Relaxed structures: Pnma SrHfO3(010) on P-42m AgIn5Se8(001)

2 cells of SrHfO3(010) on 2 of AgIn5Se8(001), with [001] along [010]; the film is strained by +0.8% and +0.5% in the plane and −0.3% along its normal. The learned potential PET-MAD placed the film on the substrate, for up to three pairs of terminations. DFT then relaxed up to 6 Å on each side of the interface, with the rest of the substrate held and the rest of the film rigid, and the same atoms of each slab alone.

The interface (4 Ag, 20 Hf, 20 In, 60 O, 32 Se and 20 Sr atoms), relaxed in r2SCAN+rVV10:
156
Lattice="0 5.8092 0 -11.6184 0 0 0 0 56" pbc="T T F"
Ag -0.003 0.003 6.934
Se -7.252 1.457 7.071
Se -1.731 1.735 7.131
Se -9.887 4.085 7.13
Se -4.375 4.37 7.066
In -8.605 0.021 8.629
In -5.807 2.91 8.573
In -3.013 5.795 8.626
In -11.617 2.909 8.675
Se -10.284 1.287 10.304
Se -4.516 1.35 10.326
Se -7.105 4.465 10.328
Se -1.339 4.527 10.304
In -8.714 2.905 11.637
In -2.905 2.905 11.637
Se -7.115 1.306 12.944
Se -1.306 1.306 12.944
Se -10.313 4.504 12.944
Se -4.504 4.504 12.944
In -8.714 0 14.626
In -2.905 0 14.626
In -5.809 2.905 14.626
In 0 2.905 14.626
Se -10.017 1.601 16.141
Se -4.208 1.601 16.141
Se -7.41 4.208 16.141
Se -1.601 4.208 16.141
Ag -5.809 0 17.504
Ag 0 0 17.504
Se -7.41 1.601 18.867
Se -1.601 1.601 18.867
Se -10.017 4.208 18.867
Se -4.208 4.208 18.867
In -8.714 0 20.382
In -2.905 0 20.382
In -5.809 2.905 20.382
In 0 2.905 20.382
Se -10.313 1.306 22.064
Se -4.504 1.306 22.064
Se -7.115 4.504 22.064
Se -1.306 4.504 22.064
In -8.714 2.905 23.371
In -2.905 2.905 23.371
Se -7.139 1.27 24.695
Se -1.32 1.321 24.684
Se -10.3 4.489 24.683
Se -4.479 4.541 24.693
In -5.809 2.906 26.298
In -8.762 0.012 26.41
In -0.002 2.906 26.375
In -2.859 5.797 26.411
Se -4.084 1.77 27.825
Se -7.529 4.046 27.826
Se -10.223 1.433 27.882
Se -1.39 4.386 27.884
Ag -5.804 0.002 28.465
O -8.714 5.807 30.56
O -2.933 5.799 30.558
O -5.82 0.014 30.699
O -0.006 0.009 30.846
Hf -10.156 1.412 30.865
Hf -4.306 1.45 30.895
Hf -7.306 4.373 30.893
Hf -1.458 4.413 30.87
O -5.8 2.921 31.035
O -11.611 2.919 31.055
O -8.707 2.9 31.13
O -2.889 2.895 31.14
Sr -7.231 1.488 32.727
Sr -1.378 1.49 32.73
Sr -10.167 4.346 32.699
Sr -4.32 4.341 32.718
O -10.102 1.105 32.825
O -4.371 1.079 32.823
O -7.329 4.744 32.823
O -1.582 4.728 32.826
O -11.461 3.08 34.532
O -5.645 3.087 34.542
O -8.537 2.736 34.596
O -2.736 2.725 34.589
Hf -10.182 1.472 34.86
Hf -4.381 1.471 34.868
Hf -7.292 4.358 34.87
Hf -1.488 4.355 34.861
O -5.985 0.173 35.138
O -0.173 0.17 35.109
O -8.885 5.655 35.172
O -3.084 5.651 35.17
Sr -7.417 1.439 36.879
Sr -1.608 1.439 36.879
O -10.103 1.865 36.879
O -4.294 1.865 36.879
O -7.174 3.961 36.879
O -1.364 3.961 36.879
Sr -10.321 4.394 36.879
Sr -4.512 4.394 36.879
O -6.007 0.195 38.626
O -0.197 0.195 38.626
O -8.908 5.641 38.615
O -3.099 5.641 38.615
Hf -10.18 1.466 38.91
Hf -4.371 1.466 38.91
Hf -7.277 4.37 38.91
Hf -1.467 4.37 38.91
O -8.546 2.736 39.193
O -2.737 2.736 39.193
O -11.453 3.099 39.205
O -5.644 3.099 39.205
O -10.256 1.068 40.941
O -4.446 1.068 40.941
Sr -7.135 1.492 40.941
Sr -1.326 1.492 40.941
Sr -10.04 4.347 40.942
Sr -4.23 4.347 40.942
O -7.379 4.779 40.941
O -1.57 4.779 40.941
O -8.544 2.735 42.688
O -2.735 2.735 42.688
O -11.453 3.099 42.678
O -5.644 3.099 42.678
Hf -10.181 1.466 42.972
Hf -4.371 1.466 42.972
Hf -7.276 4.37 42.972
Hf -1.466 4.37 42.972
O -6.007 0.196 43.256
O -0.198 0.196 43.256
O -8.908 5.642 43.267
O -3.098 5.642 43.267
Sr -7.425 1.451 44.977
Sr -1.616 1.451 44.977
O -10.086 1.863 44.995
O -4.277 1.863 44.995
O -7.175 3.975 44.995
O -1.366 3.975 44.995
Sr -10.33 4.388 44.981
Sr -4.521 4.388 44.981
O -6.064 0.253 46.778
O -0.255 0.253 46.778
O -8.968 5.585 46.776
O -3.159 5.585 46.776
Hf -10.156 1.484 47.07
Hf -4.347 1.484 47.07
Hf -7.252 4.355 47.071
Hf -1.443 4.355 47.071
O -8.472 2.667 47.303
O -2.663 2.667 47.303
O -11.379 3.17 47.311
O -5.569 3.17 47.311
Sr -7.052 1.341 48.897
Sr -1.242 1.341 48.897
Sr -9.956 4.499 48.902
Sr -4.147 4.499 48.902
O -10.349 1.09 49.055
O -4.54 1.09 49.055
O -7.445 4.75 49.054
O -1.636 4.75 49.054

The strained slab of Pnma SrHfO3(010) alone (20 Hf, 60 O and 20 Sr atoms), relaxed in r2SCAN+rVV10:
100
Lattice="0 5.8092 0 -11.6184 0 0 0 0 32" pbc="T T F"
O -5.827 0.023 6.808
O -0.018 0.024 6.806
O -8.733 5.802 6.782
O -2.924 5.801 6.784
Hf -10.162 1.406 7.047
Hf -4.353 1.406 7.047
Hf -7.262 4.42 7.047
Hf -1.452 4.42 7.047
O -11.608 2.927 7.228
O -8.704 2.9 7.227
O -5.799 2.928 7.228
O -2.894 2.9 7.226
Sr -7.223 1.502 8.846
Sr -1.414 1.502 8.846
Sr -10.13 4.324 8.842
Sr -4.321 4.326 8.84
O -10.189 1.082 8.973
O -4.379 1.082 8.973
O -7.312 4.746 8.973
O -1.5 4.745 8.973
O -8.549 2.742 10.716
O -2.74 2.742 10.716
O -11.455 3.084 10.699
O -5.646 3.085 10.699
Hf -10.19 1.471 11.018
Hf -4.38 1.471 11.018
Hf -7.285 4.358 11.02
Hf -1.476 4.358 11.02
O -5.977 0.169 11.298
O -0.167 0.169 11.298
O -8.88 5.661 11.311
O -3.071 5.661 11.311
Sr -7.413 1.439 13.028
Sr -1.603 1.439 13.028
O -10.099 1.865 13.028
O -4.29 1.865 13.028
O -7.169 3.961 13.029
O -1.36 3.961 13.029
Sr -10.317 4.394 13.028
Sr -4.508 4.394 13.028
O -6.003 0.195 14.776
O -0.193 0.195 14.776
O -8.904 5.641 14.764
O -3.095 5.641 14.764
Hf -10.176 1.466 15.059
Hf -4.367 1.466 15.059
Hf -7.272 4.37 15.06
Hf -1.463 4.37 15.06
O -8.542 2.736 15.343
O -2.732 2.736 15.343
O -11.449 3.099 15.355
O -5.64 3.099 15.355
O -10.252 1.068 17.09
O -4.442 1.068 17.09
Sr -7.131 1.492 17.09
Sr -1.322 1.492 17.09
Sr -10.036 4.347 17.091
Sr -4.226 4.347 17.091
O -7.375 4.779 17.091
O -1.566 4.779 17.091
O -8.54 2.735 18.838
O -2.731 2.735 18.838
O -11.449 3.099 18.827
O -5.639 3.099 18.827
Hf -10.177 1.466 19.121
Hf -4.367 1.466 19.121
Hf -7.272 4.37 19.122
Hf -1.462 4.37 19.122
O -6.003 0.196 19.406
O -0.194 0.196 19.406
O -8.903 5.642 19.417
O -3.094 5.642 19.417
Sr -7.421 1.451 21.126
Sr -1.612 1.451 21.126
O -10.082 1.863 21.144
O -4.273 1.863 21.144
O -7.171 3.975 21.144
O -1.362 3.975 21.144
Sr -10.326 4.388 21.131
Sr -4.517 4.388 21.131
O -6.06 0.253 22.928
O -0.251 0.253 22.928
O -8.964 5.585 22.925
O -3.155 5.585 22.925
Hf -10.152 1.484 23.22
Hf -4.343 1.484 23.22
Hf -7.248 4.355 23.22
Hf -1.439 4.355 23.22
O -8.468 2.667 23.453
O -2.658 2.667 23.453
O -11.375 3.17 23.46
O -5.565 3.17 23.46
Sr -7.048 1.341 25.047
Sr -1.238 1.341 25.047
Sr -9.952 4.499 25.051
Sr -4.143 4.499 25.051
O -10.345 1.09 25.205
O -4.536 1.09 25.205
O -7.441 4.75 25.204
O -1.632 4.75 25.204

The interface (4 Ag, 20 Hf, 20 In, 60 O, 32 Se and 20 Sr atoms), relaxed in r2SCAN+rVV10:
156
Lattice="0 5.8092 0 -11.6184 0 0 0 0 56" pbc="T T F"
Ag -0.003 0.003 6.775
Se -7.252 1.457 6.913
Se -4.375 4.37 6.907
Se -1.731 1.735 6.972
Se -9.887 4.085 6.971
In -5.807 2.91 8.414
In -8.605 0.021 8.47
In -11.617 2.909 8.517
In -3.013 5.795 8.467
Se -10.284 1.287 10.146
Se -1.339 4.527 10.145
Se -4.516 1.35 10.167
Se -7.105 4.465 10.169
In -8.714 2.905 11.479
In -2.905 2.905 11.479
Se -7.115 1.306 12.786
Se -1.306 1.306 12.786
Se -10.313 4.504 12.786
Se -4.504 4.504 12.786
In -8.714 0 14.467
In -2.905 0 14.467
In -5.809 2.905 14.467
In 0 2.905 14.467
Se -10.017 1.601 15.982
Se -4.208 1.601 15.982
Se -7.41 4.208 15.982
Se -1.601 4.208 15.982
Ag -5.809 0 17.345
Ag 0 0 17.345
Se -7.41 1.601 18.709
Se -1.601 1.601 18.709
Se -10.017 4.208 18.709
Se -4.208 4.208 18.709
In -8.714 0 20.224
In -2.905 0 20.224
In -5.809 2.905 20.224
In 0 2.905 20.224
Se -10.313 1.306 21.905
Se -4.504 1.306 21.905
Se -7.115 4.504 21.905
Se -1.306 4.504 21.905
In -8.714 2.905 23.212
In -2.905 2.905 23.212
Se -7.125 1.29 24.527
Se -1.295 1.343 24.527
Se -10.287 4.474 24.564
Se -4.497 4.482 24.555
In -8.706 0.01 26.234
In -5.796 2.846 26.201
In -2.833 5.787 26.184
In -11.595 2.897 26.273
Se -10.175 1.405 27.744
Se -4.234 1.502 27.726
Se -7.362 4.197 27.714
Se -1.512 4.302 27.726
Ag -5.134 5.072 28.867
O -7.382 2.243 30.829
O -1.574 2.182 30.844
O -10.405 4.357 30.848
O -4.445 4.397 30.753
Sr -10.7 1.929 30.926
Sr -7.893 4.633 30.947
Sr -1.849 4.611 30.938
Sr -4.861 1.965 30.98
O -6.363 0.123 32.524
O -0.568 0.13 32.628
O -9.261 0.613 32.552
O -3.482 0.644 32.579
Hf -7.585 1.821 32.784
Hf -1.779 1.821 32.811
Hf -10.508 4.744 32.825
Hf -4.676 4.773 32.831
O -5.864 3.065 33.086
O -0.095 3.064 33.144
O -8.799 3.504 33.099
O -2.992 3.53 33.059
O -7.634 1.443 34.867
O -1.879 1.443 34.883
Sr -10.308 1.856 34.887
Sr -4.513 1.865 34.892
Sr -7.434 4.72 34.883
Sr -1.598 4.72 34.888
O -10.534 5.146 34.885
O -4.751 5.136 34.855
O -5.932 3.108 36.604
O -0.123 3.108 36.604
O -8.834 3.472 36.615
O -3.025 3.472 36.615
Hf -7.564 1.837 36.899
Hf -1.755 1.837 36.899
Hf -10.47 4.742 36.899
Hf -4.66 4.742 36.899
O -6.295 0.203 37.182
O -0.485 0.203 37.182
O -9.196 0.566 37.194
O -3.387 0.566 37.194
Sr -10.61 1.814 38.93
Sr -4.801 1.814 38.93
O -7.461 2.246 38.93
O -1.652 2.246 38.93
O -10.394 4.344 38.93
O -4.585 4.344 38.93
Sr -7.705 4.769 38.93
Sr -1.896 4.769 38.93
O -6.296 0.202 40.677
O -0.487 0.202 40.677
O -9.197 0.566 40.666
O -3.387 0.566 40.666
Hf -7.565 1.837 40.961
Hf -1.756 1.837 40.961
Hf -10.469 4.743 40.961
Hf -4.66 4.743 40.961
O -8.834 3.472 41.245
O -3.024 3.472 41.245
O -5.933 3.109 41.256
O -0.124 3.109 41.256
O -7.667 1.428 42.992
O -1.858 1.428 42.992
Sr -10.328 1.861 42.992
Sr -4.519 1.861 42.992
Sr -7.423 4.715 42.992
Sr -1.614 4.715 42.992
O -10.547 5.141 42.992
O -4.737 5.141 42.992
O -5.932 3.108 44.728
O -0.123 3.108 44.728
O -8.834 3.472 44.739
O -3.025 3.472 44.739
Hf -7.545 1.824 45.005
Hf -1.736 1.824 45.005
Hf -10.449 4.754 45.005
Hf -4.64 4.754 45.005
O -6.314 0.183 45.296
O -0.504 0.183 45.296
O -9.218 0.585 45.309
O -3.409 0.585 45.309
O -7.52 2.196 47.047
O -1.711 2.196 47.047
O -10.441 4.377 47.047
O -4.631 4.377 47.047
Sr -10.51 1.806 47.19
Sr -4.701 1.806 47.19
Sr -7.605 4.776 47.182
Sr -1.796 4.776 47.182
O -9.034 0.401 48.807
O -6.131 0.359 48.808
O -3.225 0.401 48.807
O -0.322 0.359 48.808
Hf -7.569 1.889 48.978
Hf -1.76 1.889 48.978
Hf -10.476 4.688 48.978
Hf -4.667 4.688 48.978
O -8.991 3.311 49.205
O -6.084 3.26 49.216
O -3.182 3.311 49.205
O -0.275 3.26 49.216

The strained slab of Pnma SrHfO3(010) alone (20 Hf, 60 O and 20 Sr atoms), relaxed in r2SCAN+rVV10:
100
Lattice="0 5.8092 0 -11.6184 0 0 0 0 32" pbc="T T F"
O -7.41 2.204 6.801
O -1.593 2.203 6.801
O -10.314 4.365 6.801
O -4.501 4.363 6.8
Sr -10.689 1.959 6.964
Sr -4.885 1.958 6.963
Sr -7.791 4.611 6.965
Sr -1.976 4.609 6.963
O -6.373 0.126 8.555
O -0.566 0.123 8.559
O -9.278 0.632 8.553
O -3.47 0.635 8.552
Hf -7.591 1.816 8.789
Hf -1.782 1.815 8.789
Hf -10.496 4.751 8.79
Hf -4.685 4.752 8.787
O -5.873 3.045 9.076
O -0.062 3.043 9.078
O -8.778 3.523 9.076
O -2.967 3.524 9.075
O -7.655 1.438 10.855
O -1.848 1.438 10.855
Sr -10.317 1.849 10.881
Sr -4.508 1.85 10.88
Sr -7.411 4.718 10.881
Sr -1.604 4.718 10.882
O -10.553 5.13 10.855
O -4.743 5.13 10.854
O -5.931 3.102 12.588
O -0.122 3.102 12.588
O -8.833 3.465 12.6
O -3.024 3.465 12.6
Hf -7.563 1.831 12.884
Hf -1.754 1.831 12.884
Hf -10.469 4.736 12.883
Hf -4.66 4.736 12.883
O -6.294 0.196 13.167
O -0.485 0.196 13.167
O -9.195 0.559 13.179
O -3.386 0.559 13.179
Sr -10.609 1.807 14.915
Sr -4.8 1.807 14.915
O -7.461 2.239 14.915
O -1.651 2.239 14.915
O -10.393 4.337 14.915
O -4.584 4.337 14.915
Sr -7.704 4.762 14.914
Sr -1.895 4.762 14.914
O -6.295 0.196 16.662
O -0.486 0.196 16.662
O -9.196 0.559 16.651
O -3.387 0.559 16.651
Hf -7.564 1.83 16.946
Hf -1.755 1.83 16.946
Hf -10.468 4.736 16.945
Hf -4.659 4.736 16.945
O -5.932 3.102 17.241
O -0.123 3.102 17.241
O -8.833 3.466 17.23
O -3.024 3.466 17.23
O -7.666 1.422 18.977
O -1.857 1.422 18.977
Sr -10.327 1.854 18.977
Sr -4.518 1.854 18.977
Sr -7.423 4.708 18.976
Sr -1.613 4.708 18.976
O -10.546 5.134 18.977
O -4.737 5.134 18.977
O -5.931 3.102 20.713
O -0.122 3.102 20.713
O -8.833 3.465 20.724
O -3.024 3.465 20.724
Hf -7.545 1.817 20.989
Hf -1.735 1.817 20.989
Hf -10.448 4.747 20.99
Hf -4.639 4.747 20.99
O -6.313 0.176 21.281
O -0.504 0.176 21.281
O -9.217 0.578 21.294
O -3.408 0.578 21.294
O -7.519 2.189 23.032
O -1.71 2.189 23.032
O -10.44 4.37 23.032
O -4.631 4.37 23.032
Sr -10.509 1.8 23.174
Sr -4.7 1.8 23.174
Sr -7.604 4.769 23.166
Sr -1.795 4.769 23.166
O -9.033 0.395 24.792
O -6.13 0.353 24.793
O -3.224 0.395 24.792
O -0.321 0.353 24.793
Hf -7.569 1.882 24.963
Hf -1.759 1.882 24.963
Hf -10.475 4.682 24.962
Hf -4.666 4.682 24.962
O -8.99 3.304 25.19
O -6.083 3.254 25.2
O -3.181 3.304 25.19
O -0.274 3.254 25.2
